Relaxed structures: amorphous SiO2/HfO2 with an oxide layer of 50% Ag and 50% Nd

Each slab has the added oxide between SiO2 below and HfO2 above. Learned potentials melted, quenched and relaxed it. DFT then relaxed only its middle, for up to 12 steps.

A slab (Ag4Hf24Nd4O104Si24), relaxed in r2SCAN:
160
Lattice="10.5 0 0 0 10.5 0 0 0 29" pbc="T T F"
O 8.064 9.692 5.372
O 6.904 7.275 5.614
O 8.141 2.042 5.814
O 1.685 6.778 5.883
O 9.667 7.594 5.888
O 1.143 9.414 5.877
O 4.306 6.373 6.01
Si 8.178 8.204 6.078
O 1.596 1.596 6.191
O 2.412 4.269 6.252
Si 8.206 0.493 6.367
Si 0.683 7.931 6.411
Si 2.838 5.842 6.537
O 10.346 3.455 6.566
Si 5.647 7.048 6.666
Si 0.858 0.258 6.759
Si 1.409 3.101 6.824
O 9.749 0.4 6.881
Si 8.802 3.103 6.89
O 8.108 4.556 7.065
O 5.395 8.51 7.395
O 6.993 0.261 7.462
O 7.948 8.412 7.698
O 6.148 6.028 7.814
O 0.767 7.976 8.042
O 2.857 6.079 8.131
Si 6.639 9.309 8.131
O 8.52 2.298 8.287
O 1.36 10.481 8.282
O 1.627 2.932 8.411
Si 7.375 5.182 8.383
Si 0.899 9.18 9.133
O 6.852 3.969 9.316
O 8.303 6.089 9.382
Si 3.293 5.649 9.632
Si 7.83 2.73 9.694
O 6.478 9.299 9.703
O 9.985 9.564 9.838
O 3.329 4.05 9.864
O 4.781 6.184 9.935
Si 1.997 3.138 9.956
O 7.061 1.511 10.433
O 1.92 8.889 10.363
O 4.312 0.057 10.505
O 2.35 1.755 10.695
O 8.898 3.17 10.788
O 0.838 3.85 10.802
O 2.304 6.205 10.797
Si 5.475 9.535 10.933
Si 8.317 6.418 10.988
O 8.619 7.977 11.333
Si 9.484 9.318 11.345
Si 5.292 6.571 11.413
Si 3.461 0.975 11.544
O 4.981 8.154 11.542
O 6.828 6.157 11.588
Si 9.982 3.973 11.695
O 9.472 5.54 11.692
Si 7.344 0.9 11.914
O 8.793 0.156 11.982
Si 1.863 9.045 11.987
O 6.286 10.209 12.141
O 4.398 1.993 12.377
Si 2.643 6.184 12.412
O 0.269 9.212 12.365
O 4.279 5.912 12.491
O 2.64 10.392 12.476
O 2.391 7.772 12.81
O 7.06 1.911 13.139
O 10.03 3.361 13.156
O 1.909 5.188 13.375
Si 5.44 2.269 13.65
O 5.668 3.744 14.146
Ag 10.423 6.672 14.392
O 7.951 8.819 14.492
Ag 5.203 9.615 14.511
O 7.735 5.723 14.56
Nd 9.701 10.124 14.675
O 5.017 1.245 14.788
Ag 4.94 5.656 14.839
Nd 1.274 3.4 14.855
Nd 8.203 3.614 15.058
O 10.266 1.726 15.412
O 5.38 7.746 15.474
O 0.445 8.512 15.483
O 10.232 4.768 15.556
Hf 7.437 7.298 15.582
Ag 2.68 8.372 15.575
O 8.946 6.945 17.033
O 3.777 3.422 17.124
O 6.502 3.44 17.123
O 3.767 9.867 17.116
O 9.138 10.191 17.062
Nd 5.077 1.393 17.184
O 1.13 3.225 17.261
O 9.061 3.204 17.284
O 3.844 6.574 17.296
O 6.452 9.87 17.261
O 1.03 6.65 17.43
O 6.434 6.59 17.395
O 1.105 10.267 17.405
Hf 10.325 1.452 17.58
Hf 10.341 4.946 17.615
Hf 5.05 8.347 17.637
Hf 10.427 8.481 17.567
Hf 5.027 4.908 17.745
Hf 2.499 3.159 18.826
Hf 7.678 3.169 18.823
Hf 2.526 10.149 18.827
Hf 7.73 10.178 18.79
O 3.554 1.402 18.896
Hf 2.477 6.643 18.878
Hf 7.786 6.761 18.903
O 8.874 1.392 18.992
O 8.861 5.035 18.988
O 8.92 8.483 19.04
O 3.637 8.367 19.131
O 6.402 1.457 19.191
O 3.64 4.896 19.216
O 1.063 1.529 19.278
O 1.103 4.873 19.28
O 6.337 4.863 19.328
O 1.121 8.43 19.266
O 6.346 8.372 19.314
O 2.245 3.175 20.958
O 7.5 3.172 20.966
O 2.249 6.671 20.958
O 7.5 6.665 20.963
O 2.245 10.169 20.957
O 7.494 10.175 20.965
O 10.215 10.172 21.15
O 4.97 3.171 21.152
O 10.221 3.175 21.163
O 4.973 6.671 21.16
O 10.222 6.675 21.155
O 4.969 10.174 21.16
Hf 0.831 1.421 21.438
Hf 6.085 1.424 21.449
Hf 0.836 4.926 21.444
Hf 6.087 4.921 21.446
Hf 0.835 8.425 21.44
Hf 6.083 8.423 21.446
Hf 3.497 3.171 22.542
Hf 3.497 6.67 22.546
Hf 8.75 6.672 22.548
Hf 3.494 10.171 22.545
Hf 8.748 10.171 22.547
Hf 8.749 3.172 22.553
O 2.198 1.421 22.911
O 7.451 1.426 22.925
O 2.199 4.927 22.921
O 7.452 4.921 22.924
O 2.202 8.424 22.915
O 7.454 8.421 22.916
O 4.639 1.426 22.97
O 9.893 1.417 22.966
O 4.641 4.917 22.965
O 9.895 4.927 22.971
O 4.643 8.421 22.971
O 9.896 8.424 22.968

A slab (Ag4Hf24Nd4O104Si24), relaxed in r2SCAN:
160
Lattice="10.5 0 0 0 10.5 0 0 0 29" pbc="T T F"
O 3.106 8.949 5.242
O 0.48 10.253 5.271
O 5.95 8.423 5.393
O 4.925 0.256 5.723
O 8.492 9.428 5.83
Si 4.584 9.181 5.92
O 8.967 1.576 5.971
Si 1.683 9.349 5.965
Si 9.61 0.079 6.149
O 7.892 6.78 6.068
Si 7.364 8.308 6.237
O 0.907 7.991 6.358
O 6.48 2.259 6.486
O 8.209 4.13 6.662
O 10.202 5.732 6.781
Si 5.309 1.259 6.927
Si 8.014 2.541 6.893
Si 8.597 5.654 7.012
O 3.987 2.076 7.295
O 2.145 10.183 7.277
Si 0.682 6.831 7.437
O 4.511 8.769 7.514
O 10.131 0.107 7.707
O 2.105 6.207 7.808
O 7.072 8.589 7.821
O 5.833 0.377 8.189
Si 1.116 0.447 8.27
O 1.533 2.036 8.255
O 8.243 2.182 8.465
Si 3.064 2.583 8.493
Si 5.747 9.278 8.459
O 3.358 4.165 8.561
O 8.265 6.064 8.562
O 0.012 7.313 8.841
Si 2.675 5.5 9.128
O 3.915 6.423 9.679
Si 9.213 6.772 9.721
O 1.214 10.481 9.761
O 3.625 1.905 9.854
O 5.368 8.62 9.875
Si 8.387 2.092 10.061
O 1.655 5.279 10.333
O 8.858 0.536 10.538
O 9.742 2.93 10.464
Si 4.148 7.775 10.542
O 8.505 8.068 10.465
O 2.79 8.672 10.626
O 7.104 2.617 10.827
Ag 5.446 4.282 10.877
O 9.516 5.825 10.998
Si 1.928 9.937 11.061
O 5.155 0.316 11.333
Si 4.006 1.47 11.361
Si 9.721 0.103 11.837
O 2.689 0.602 11.889
Si 1.849 4.989 11.935
Si 10.215 3.018 11.996
O 4.46 7.378 12.048
Si 8.09 8.305 12.013
O 0.615 9.693 11.981
O 1.253 3.471 12.127
O 6.603 8.826 12.218
O 4.437 2.683 12.269
O 3.323 5.082 12.454
O 10.108 1.488 12.608
Si 9.592 5.749 12.729
O 0.788 6.005 12.745
O 8.865 9.558 12.731
Si 5.723 10.089 12.657
O 9.323 4.094 12.85
O 8.326 6.934 12.88
Ag 7.015 2.951 13.097
Si 4.158 7.725 13.624
O 4.529 9.392 13.565
O 6.273 0.701 13.694
O 2.61 7.62 14.08
Nd 4.072 3.82 14.259
O 9.675 5.875 14.527
O 5.156 6.844 14.495
Nd 1.508 0.19 14.619
O 3.317 1.544 14.581
O 6.604 4.355 14.842
Ag 8.384 0.788 14.934
Hf 1.077 6.57 14.979
O 2.053 4.727 15.082
Nd 7.214 6.54 15.207
Hf 4.855 0.453 15.309
O 0.03 1.671 15.275
O 0.327 8.48 15.744
O 6.43 9.459 15.698
O 3.321 9.649 15.791
O 5.301 2.297 16.111
Nd 10.134 3.639 16.195
O 8.202 2.296 16.807
Hf 6.62 3.615 16.77
O 0.844 5.908 16.91
Ag 2.727 3.958 17.016
O 8.245 5.021 17.027
O 5.139 5.056 17.154
O 1.448 0.166 17.321
O 4.943 0.182 17.447
O 7.324 7.433 17.522
O 8.548 10.149 17.456
Hf 10.413 9.224 17.572
Hf 6.621 9.29 17.588
Hf 3.235 9.419 17.714
O 4.789 8.117 18.134
O 1.772 8.216 18.263
O 10.279 2.527 18.378
Hf 8.465 1.394 18.617
O 3.137 2.558 18.588
O 6.568 2.644 18.721
Hf 4.904 6.212 18.708
Hf 8.427 6.164 18.699
O 9.855 7.641 18.65
Hf 1.162 6.395 18.793
Hf 1.383 1.476 18.865
Hf 4.905 1.583 18.901
O 3.059 5.576 19.217
O 6.689 0.096 19.286
O 10.217 0.117 19.313
O 10.119 5.181 19.341
O 3.171 0.12 19.363
O 6.641 5.459 19.38
O 1.38 1.295 20.951
O 4.881 1.295 20.954
O 8.382 1.296 20.954
O 1.382 6.547 20.96
O 4.881 6.543 20.957
O 8.385 6.547 20.956
O 1.385 4.02 21.149
O 4.885 9.266 21.148
O 4.884 4.016 21.151
O 8.385 4.02 21.154
O 1.385 9.268 21.152
O 8.383 9.268 21.151
Hf 3.135 5.133 21.439
Hf 6.634 5.132 21.439
Hf 10.134 5.135 21.441
Hf 3.135 10.381 21.434
Hf 6.635 10.383 21.437
Hf 10.133 10.383 21.435
Hf 1.384 2.545 22.536
Hf 4.883 2.544 22.54
Hf 8.384 2.545 22.54
Hf 1.383 7.797 22.544
Hf 4.883 7.795 22.541
Hf 8.383 7.796 22.541
O 3.133 1.249 22.905
O 6.634 1.249 22.911
O 10.133 1.25 22.907
O 3.135 6.5 22.913
O 6.634 6.5 22.91
O 10.133 6.501 22.915
O 3.134 3.691 22.964
O 6.633 3.69 22.966
O 10.137 3.69 22.964
O 3.135 8.942 22.965
O 6.632 8.941 22.965
O 10.133 8.944 22.964

A slab (Ag4Hf24Nd4O104Si24), relaxed in r2SCAN:
160
Lattice="10.5 0 0 0 10.5 0 0 0 29" pbc="T T F"
O 5.563 3.87 5.252
O 8.309 4.967 5.266
O 2.836 3.386 5.486
O 0.028 6.51 5.525
O 0.514 9.245 5.641
O 0.252 3.848 5.749
O 1.137 1.319 5.944
Si 7.028 4.199 5.954
Si 9.777 5.136 5.988
O 6.629 0.207 6.146
Si 4.324 3.213 6.128
O 9.182 0.542 6.165
O 7.637 2.713 6.162
Si 1.472 2.885 6.222
O 4.456 1.588 6.257
O 4.326 9.26 6.305
Si 0.607 7.782 6.356
Si 0.201 0.11 6.477
Si 5.103 0.162 6.698
Si 7.81 1.194 6.662
O 2.194 7.564 6.674
O 6.644 5.121 7.249
Si 3.623 8.075 7.244
O 4.559 6.758 7.458
O 4.365 4.037 7.551
O 9.522 5.233 7.575
O 10.154 7.907 7.679
O 1.792 2.909 7.814
Si 5.218 5.362 8.017
O 0.399 10.289 8.098
O 5.194 0.178 8.306
O 7.838 1.337 8.264
O 3.38 8.829 8.67
Si 10.381 8.952 8.911
Si 9.413 4.73 9.09
Si 1.613 3.203 9.382
O 8.208 3.701 9.372
Si 4.462 9.787 9.407
O 0.163 3.846 9.558
O 5.443 5.591 9.601
Si 7.771 2.153 9.651
O 9.094 9.367 9.797
O 2.682 4.324 9.874
O 0.771 8.048 9.945
O 9.396 6.045 10.02
O 5.561 8.868 10.129
O 6.366 2.378 10.408
O 3.866 0.323 10.473
O 1.636 2.017 10.509
O 8.624 1.245 10.687
Si 0.008 6.908 10.874
Si 5.259 5.788 11.207
Si 8.767 10.188 11.167
Si 2.471 4.976 11.358
O 1.128 5.85 11.417
O 3.697 5.987 11.609
Si 6.001 8.75 11.685
O 6.036 7.108 11.829
O 5.714 4.435 11.927
O 7.434 9.503 11.851
Si 4.203 0.556 12.036
Si 6.227 2.883 11.977
Si 1.812 2.158 12.14
O 9.78 7.578 12.094
O 9.932 10.269 12.274
O 2.342 3.7 12.383
Ag 9.387 4.085 12.395
O 5.095 1.817 12.472
O 4.898 9.648 12.546
O 2.76 0.94 12.666
O 7.485 2.874 12.941
O 0.454 2.037 13.031
Ag 8.184 6.565 13.073
Ag 1.213 8.144 13.316
Si 10.227 0.641 13.636
O 8.875 0.92 14.461
O 0.842 10.423 14.528
O 9.949 4.23 14.562
O 6.312 7.991 14.635
O 7.681 5.348 14.827
O 9.874 8.126 14.853
O 1.333 5.659 15.085
O 2.973 2.606 15.281
Nd 7.973 3.04 15.3
O 2.669 8.373 15.361
Hf 1.243 3.626 15.51
Nd 7.945 9.341 15.488
O 4.366 5.512 15.592
Hf 9.7 6.161 15.555
O 5.656 2.168 15.666
Hf 6.284 6.444 15.818
Nd 4.144 0.321 15.95
Hf 0.815 9.143 16.14
Hf 2.719 6.581 16.187
Hf 4.439 3.465 16.529
O 10.431 2.688 16.614
O 8.115 7.199 16.64
O 0.561 7.281 16.953
O 6.097 9.855 16.98
O 2.445 4.39 17.13
O 6.255 4.472 17.103
O 9.681 9.866 17.123
O 2.209 10.346 17.123
O 9.597 5.048 17.254
O 5.521 7.083 17.676
O 3.899 1.854 17.882
O 2.837 6.899 18.171
O 8.489 1.927 18.388
Hf 9.851 3.404 18.43
Hf 6.098 8.818 18.674
Nd 9.52 6.868 18.825
Hf 9.588 0.308 18.88
Hf 2.404 0.666 18.906
Ag 6.154 1.64 18.861
Hf 6.343 5.504 18.888
O 0.729 1.818 18.971
Hf 2.627 5.229 18.979
O 7.374 7.201 19.289
O 8.052 4.518 19.381
O 4.488 4.572 19.355
O 0.739 4.653 19.431
O 4.395 9.677 19.37
O 7.908 9.73 19.375
O 0.86 9.756 19.422
O 2.619 0.523 21.041
O 6.124 0.521 21.04
O 9.622 0.525 21.041
O 2.628 5.774 21.054
O 6.127 5.773 21.054
O 9.63 5.778 21.06
O 2.623 3.247 21.245
O 6.126 3.246 21.242
O 9.625 3.25 21.249
O 2.627 8.494 21.238
O 6.126 8.492 21.238
O 9.627 8.496 21.246
Hf 0.876 4.365 21.541
Hf 4.375 4.362 21.534
Hf 7.875 4.364 21.539
Hf 0.877 9.612 21.522
Hf 4.376 9.61 21.52
Hf 7.875 9.61 21.524
Hf 2.622 1.772 22.628
Hf 6.124 1.772 22.627
Hf 9.622 1.772 22.63
Hf 2.629 7.027 22.636
Hf 6.126 7.026 22.637
Hf 9.629 7.029 22.642
O 0.871 0.477 22.997
O 4.374 0.479 22.992
O 7.872 0.477 22.997
O 0.884 5.731 23.017
O 4.379 5.73 23.009
O 7.877 5.731 23.014
O 0.873 2.918 23.063
O 4.373 2.92 23.058
O 7.872 2.919 23.061
O 0.88 8.175 23.056
O 4.377 8.175 23.056
O 7.875 8.174 23.058

A slab (Ag4Hf24Nd4O104Si24), relaxed in r2SCAN:
160
Lattice="10.5 0 0 0 10.5 0 0 0 29" pbc="T T F"
O 8.124 0.929 5.257
O 7.974 6.078 5.401
O 0.269 1.223 5.529
O 9.106 3.44 5.458
O 7.489 8.835 5.474
O 5.513 0.102 5.57
Si 9.298 1.867 5.895
Si 7.098 10.354 5.919
O 2.879 0.58 6.069
O 4.642 2.486 6.162
Si 8.251 4.642 6.18
O 5.643 7.14 6.194
Si 7.268 7.373 6.155
O 1.047 9.253 6.334
Si 1.318 0.357 6.45
O 6.774 4.021 6.379
O 4.247 4.987 6.416
Si 4.408 0.924 6.454
O 2.831 7.26 6.513
Si 5.257 3.793 6.848
Si 4.265 6.544 6.837
Si 1.547 7.996 7.24
O 7.22 0.104 7.531
O 9.171 1.807 7.515
O 0.276 7.023 7.523
O 9.016 5.047 7.569
O 8.074 7.434 7.588
O 4.71 0.629 8.044
O 1.049 0.831 7.987
Si 9.333 6.546 8.143
O 5.75 8.758 8.347
O 5.366 3.629 8.461
O 4.401 6.579 8.459
O 2.059 8.61 8.648
Si 6.03 10.327 8.584
Si 10.263 1.562 8.668
O 2.837 3.448 9.021
O 0.241 2.965 9.301
Si 4.955 7.782 9.406
Si 4.355 3.6 9.668
O 9.245 6.534 9.772
O 9.731 0.628 9.861
Si 1.57 3.499 10.01
O 6.231 0.209 10.157
Si 2.277 8.755 10.23
O 3.907 8.693 10.275
O 1.235 5.018 10.386
O 5.877 7.1 10.534
O 5.227 2.599 10.607
O 4.116 4.855 10.666
O 1.486 10.035 10.81
O 1.78 7.483 11.08
Si 10.411 10.412 11.19
Si 5.501 1.155 11.27
O 2.01 2.63 11.308
O 8.324 4.475 11.266
Si 8.924 5.955 11.27
Si 1.325 6.058 11.614
O 9.544 9.169 11.611
O 3.983 0.792 11.702
Ag 9.367 2.779 11.773
Si 6.103 6.984 12.129
O 10.299 6.128 12.187
O 7.76 6.769 12.161
O 10.443 1.099 12.334
Si 3.957 4.838 12.272
Si 3.073 1.985 12.358
O 6.374 1.215 12.646
O 2.492 5.493 12.637
O 5.255 5.7 12.774
O 3.947 3.32 12.875
O 5.841 8.271 13.027
Ag 7.258 3.903 13.185
Nd 8.285 8.817 13.458
O 2.416 1.272 13.604
Si 6.266 1.112 14.329
Hf 0.465 1.302 14.397
O 10.075 9.986 14.401
O 4.761 0.743 14.835
Ag 1.027 8.445 14.828
O 7.258 10.441 14.789
O 6.779 2.562 14.921
Nd 4.279 8.712 14.908
O 2.661 7.173 15.002
O 1.623 3.024 15.222
O 8.75 7.856 15.462
O 9.46 1.951 15.554
Hf 3.08 1.716 15.741
O 1.524 0.438 15.89
Nd 2.377 5.099 15.897
O 4.246 3.336 16.096
O 8.722 4.869 16.122
O 5.558 7.513 16.101
Hf 8.06 3.097 16.432
Nd 9.081 10.221 16.485
Hf 9.23 6.683 16.917
O 0.506 5.517 17.301
O 10.484 8.597 17.343
O 4.165 9.394 17.518
O 7.196 9.65 17.727
O 6.655 3.918 17.755
O 3.592 5.022 17.826
O 3.254 1.683 17.864
O 7.463 6.711 17.915
Hf 5.849 8.178 17.87
O 8.337 1.633 18.026
Hf 4.712 3.262 18.038
Hf 3.804 0.095 19.044
O 5.524 1.528 18.956
Hf 7.026 5.311 19.244
O 9.637 6.961 19.154
Hf 0.304 8.608 19.235
Hf 7.182 0.403 19.268
Hf 0.311 5.358 19.29
O 5.32 6.83 19.287
O 1.751 7.025 19.4
Hf 3.474 6.022 19.486
Ag 9.993 1.714 19.626
O 8.933 4.423 19.707
O 2.022 9.739 19.723
O 5.271 4.346 19.826
O 5.533 9.604 19.788
O 9.081 9.739 19.773
O 2.024 4.416 19.86
O 0.218 0.386 21.442
O 3.717 0.393 21.438
O 7.218 0.393 21.44
O 0.221 5.636 21.445
O 3.718 5.644 21.443
O 7.217 5.645 21.446
O 0.22 3.11 21.636
O 3.719 3.118 21.639
O 7.222 3.119 21.634
O 0.218 8.36 21.627
O 3.719 8.367 21.64
O 7.217 8.367 21.639
Hf 1.968 4.231 21.928
Hf 5.47 4.236 21.924
Hf 8.972 4.234 21.927
Hf 1.967 9.48 21.92
Hf 5.468 9.483 21.926
Hf 8.969 9.482 21.921
Hf 0.218 1.642 23.027
Hf 3.717 1.645 23.024
Hf 7.219 1.649 23.023
Hf 0.218 6.897 23.025
Hf 3.718 6.895 23.029
Hf 7.218 6.899 23.03
O 1.967 0.35 23.392
O 5.465 0.355 23.395
O 8.967 0.352 23.394
O 5.471 2.795 23.448
O 1.971 5.603 23.399
O 5.466 5.604 23.398
O 8.969 5.605 23.398
O 8.972 8.047 23.45
O 1.966 2.792 23.456
O 8.969 2.794 23.453
O 1.963 8.045 23.451
O 5.469 8.046 23.457

A slab (Ag4Hf24Nd4O104Si24), relaxed in r2SCAN:
160
Lattice="10.5 0 0 0 10.5 0 0 0 29" pbc="T T F"
O 7.371 4.934 5.305
O 4.651 5.591 5.277
O 9.384 2.866 5.547
O 2.756 3.813 5.513
O 6.246 7.569 5.491
O 1.428 1.684 5.552
O 9.777 0.232 5.816
Si 6.162 5.963 5.794
O 4.251 1.66 5.979
Si 10.389 1.69 6.12
Si 8.045 3.649 6.133
Si 3.29 5.213 6.096
O 2.093 6.323 6.108
O 6.211 10.37 6.117
Si 2.782 2.344 6.201
O 6.855 2.518 6.157
O 8.3 8.687 6.265
Si 6.706 8.83 6.437
O 0.492 8.458 6.455
Si 5.757 1.38 6.592
Si 9.676 9.382 6.7
Si 1.117 7.121 7.146
O 6.214 5.723 7.399
O 8.59 4.231 7.573
O 3.717 4.89 7.626
O 10.267 6.33 7.632
O 10.495 1.789 7.752
O 2.528 2.356 7.819
O 6.161 8.542 7.934
O 5.701 1.542 8.205
O 9.468 9.701 8.271
O 0.676 4.146 8.437
Si 9.78 4.975 8.398
Si 5.046 5.304 8.431
O 2.06 7.514 8.418
Si 1.121 2.605 8.594
O 5.338 3.997 9.289
Si 6.219 7.96 9.428
Si 5.88 2.499 9.529
O 5.302 6.577 9.483
Si 9.247 8.934 9.704
O 7.851 8.031 9.773
O 7.447 2.695 9.905
O 9.135 4.89 9.903
O 1.218 2.017 10.047
Si 1.672 7.595 9.978
O 0.102 8.06 10.044
O 1.96 6.081 10.536
O 5.407 8.921 10.464
O 2.684 8.63 10.722
O 5.002 1.981 10.787
Si 8.464 3.65 10.783
O 9.149 10.075 10.857
O 9.597 2.633 11.381
Si 4.104 9.035 11.425
Si 0.936 2.335 11.61
O 0.976 3.951 12.024
Si 1.527 5.437 11.969
Si 4.062 1.618 12.078
O 2.569 2.166 12.109
O 7.723 4.177 12.129
O 4.029 10.496 12.065
O 0.274 6.403 12.315
Si 9.706 10.401 12.339
O 0.43 0.975 12.464
O 4.313 8.08 12.728
Ag 5.639 4.357 12.883
O 10.328 9.025 12.943
O 2.723 5.616 13.059
O 8.553 0.399 13.373
O 4.791 2.198 13.43
Si 10.452 7.501 13.409
Nd 8.681 2.719 13.756
O 9.097 6.996 14.103
Hf 3.451 7.103 14.116
Ag 6.619 10.15 14.089
O 1.29 7.557 14.385
O 4.977 6.003 14.831
O 10.411 2.344 15.186
O 7.03 2.405 15.24
Ag 1.884 3.057 15.261
O 4.811 10.488 15.261
Hf 5.189 1.946 15.454
O 6.825 7.665 15.916
Hf 8.719 6.813 15.99
O 3.13 8.021 15.976
Nd 0.133 0.378 16.12
Si 5.978 6.275 16.059
O 3.801 3.349 16.175
O 7.258 5.222 16.198
O 0.121 5.721 16.172
O 9.904 8.383 16.436
Hf 1.271 7.4 16.47
Ag 7.146 9.947 16.921
O 2.053 0.613 17.447
Nd 3.95 9.827 17.356
O 5.485 1.08 17.496
O 5.188 6.177 17.491
O 2.24 5.909 17.639
O 9.102 0.382 17.702
O 5.703 3.684 17.995
Hf 3.757 4.319 17.954
Hf 0.291 4.803 18.012
O 8.975 6.12 18.022
O 9.363 3.405 18.182
O 1.698 3.389 18.269
Hf 7.535 4.476 18.274
O 1.128 8.25 18.351
O 7.037 8.31 18.748
O 3.938 8.225 19.107
Hf 2.19 1.608 19.23
Nd 9.228 8.134 19.196
Hf 8.944 1.591 19.28
Hf 5.618 1.946 19.283
Hf 5.622 7.123 19.323
O 3.818 2.939 19.409
Hf 2.342 7.041 19.396
O 7.403 2.944 19.586
O 3.847 0.48 19.709
O 0.541 5.821 19.746
O 7.34 0.475 19.82
O 0.341 0.808 19.8
O 3.879 5.679 19.755
O 7.073 5.688 19.776
O 2.105 1.726 21.427
O 5.599 1.724 21.421
O 9.108 1.727 21.419
O 2.105 6.974 21.424
O 5.602 6.975 21.423
O 9.106 6.978 21.421
O 2.103 4.452 21.617
O 5.6 4.453 21.612
O 9.102 4.455 21.614
O 2.105 9.701 21.615
O 5.601 9.703 21.619
O 9.105 9.707 21.615
Hf 0.356 0.323 21.908
Hf 3.853 0.321 21.912
Hf 7.353 0.32 21.906
Hf 0.352 5.572 21.907
Hf 3.852 5.573 21.908
Hf 7.352 5.572 21.907
Hf 2.102 2.988 23.009
Hf 5.601 2.987 23.002
Hf 9.102 2.986 23.002
Hf 2.103 8.237 23.006
Hf 5.603 8.236 23.007
Hf 9.104 8.239 23.003
O 0.353 1.697 23.378
O 3.854 1.698 23.381
O 7.354 1.697 23.372
O 0.35 4.138 23.432
O 3.853 4.139 23.434
O 7.35 4.136 23.428
O 0.353 6.949 23.375
O 3.852 6.947 23.379
O 7.354 6.947 23.375
O 0.353 9.39 23.433
O 3.851 9.388 23.439
O 7.353 9.388 23.432

A slab (Ag4Hf24Nd4O104Si24), relaxed in r2SCAN:
160
Lattice="10.5 0 0 0 10.5 0 0 0 29" pbc="T T F"
O 0.847 8.879 5.153
O 0.932 1.259 5.369
O 0.265 6.257 5.48
O 2.784 7.264 5.496
Si 1.23 7.497 5.923
Si 0.783 10.255 6.004
O 1.045 3.868 6.074
O 8.918 4.305 6.142
O 5.348 8.243 6.106
O 4.71 5.647 6.233
Si 10.377 4.962 6.387
Si 4.135 7.156 6.352
Si 1.398 2.364 6.498
O 9.794 10.191 6.601
O 8.168 1.87 6.724
O 2.973 2.084 6.8
O 4.761 0.127 6.89
O 6.418 3.913 6.92
O 2.071 10.156 7.023
Si 7.937 3.423 7.097
O 7.31 9.97 7.105
Si 5.804 9.42 7.174
Si 8.584 0.428 7.348
Si 3.33 0.616 7.429
Si 5.347 4.935 7.549
O 1.03 7.616 7.553
O 0.608 2.029 7.879
O 10.328 5.417 7.949
O 3.703 7.353 7.911
O 4.253 4.157 8.458
O 5.888 6.121 8.571
O 8.192 3.64 8.671
Si 0.256 6.779 8.718
O 5.713 8.797 8.677
O 9.165 0.664 8.87
O 3.46 0.611 9.037
Si 4.938 7.411 8.968
Si 10.411 1.63 9.282
O 9.472 7.452 9.4
O 1.268 6.279 9.893
Si 4.245 3.614 9.998
O 1.038 0.883 10.169
O 5.394 2.442 10.167
O 2.812 2.883 10.188
O 9.944 2.873 10.241
Si 8.547 3.749 10.239
Si 2.62 1.27 10.26
O 4.404 7.378 10.459
O 8.546 5.321 10.732
Si 9.005 6.936 10.883
O 6.993 0.171 11.017
O 4.414 4.824 11.093
Si 6.398 1.702 11.238
O 7.61 2.833 11.253
O 7.946 8.076 11.315
Si 1.121 5.984 11.505
O 3.145 0.734 11.649
Si 4.092 6.338 11.652
O 10.291 6.919 11.893
O 0.855 4.5 12.005
Si 7.671 9.533 12.046
O 2.55 6.493 12.135
O 5.533 1.467 12.595
Ag 9.884 1.715 12.575
O 8.885 10.247 12.811
Si 4.152 0.589 12.901
O 5.034 6.86 12.874
O 4.309 9.468 12.969
O 6.733 9.031 13.316
Ag 9.935 4.334 13.444
Si 5.273 8.331 13.613
O 3.545 1.181 14.226
O 8.757 4.34 15.159
O 4.976 8.053 15.161
Nd 8.468 10.197 15.184
O 9.748 1.816 15.327
O 3.836 4.117 15.338
Nd 2.155 2.505 15.462
O 8.728 8.087 15.474
Ag 5.395 2.533 15.564
Ag 3.579 9.755 15.855
Nd 3.708 6.203 15.973
Nd 9.841 6.364 15.991
Si 9.456 3.195 16.124
O 6.695 0.764 16.189
O 1.55 7.186 16.28
O 1.74 0.521 16.352
O 0.453 3.935 16.428
O 8.494 3.105 17.486
O 2.862 2.666 17.821
O 5.396 5.893 17.925
O 7.958 5.969 17.92
O 2.706 5.737 18.049
O 7.869 9.277 17.967
Hf 6.544 0.424 18.134
O 2.681 9.225 18.097
O 5.348 9.229 18.06
O 0.129 9.295 18.09
O 5.728 2.434 18.173
O 0.134 5.894 18.19
Hf 1.433 0.447 18.259
O 0.372 2.251 18.321
Hf 6.772 4.212 18.344
Hf 1.481 7.59 18.328
Hf 1.436 4.085 18.448
Hf 6.717 7.623 18.419
O 8.145 0.807 19.362
Hf 4.089 2.393 19.501
Hf 9.359 2.383 19.59
Hf 4.044 5.815 19.618
Hf 9.266 5.913 19.647
Hf 4.016 9.341 19.614
Hf 9.278 9.399 19.563
O 2.928 0.681 19.653
O 8.103 4.113 19.814
O 2.899 4.069 19.937
O 2.914 7.521 19.855
O 8.102 7.628 19.877
O 5.4 0.557 19.98
O 5.46 4.205 19.987
O 0.131 7.625 20.049
O 5.448 7.554 20.031
O 0.073 0.524 20.089
O 0.141 4.151 20.059
O 4.256 2.361 21.711
O 9.503 2.359 21.708
O 4.251 5.853 21.713
O 9.501 5.853 21.715
O 9.503 9.35 21.713
O 4.254 9.352 21.715
O 1.529 2.356 21.908
O 6.78 2.354 21.903
O 1.526 5.854 21.916
O 6.778 5.853 21.91
O 1.529 9.352 21.911
O 6.779 9.353 21.908
Hf 0.417 0.604 22.195
Hf 5.667 0.604 22.197
Hf 0.414 4.104 22.2
Hf 5.663 4.103 22.196
Hf 0.414 7.603 22.203
Hf 5.664 7.601 22.197
Hf 3.001 2.355 23.295
Hf 8.251 2.355 23.292
Hf 3 5.852 23.3
Hf 8.249 5.852 23.298
Hf 3 9.352 23.298
Hf 8.249 9.352 23.296
O 1.854 0.605 23.721
O 4.294 0.606 23.667
O 7.104 0.606 23.721
O 9.543 0.606 23.662
O 1.851 4.102 23.727
O 4.292 4.103 23.67
O 7.101 4.102 23.721
O 9.543 4.103 23.672
O 1.851 7.606 23.731
O 4.291 7.603 23.668
O 7.101 7.604 23.724
O 9.541 7.604 23.673
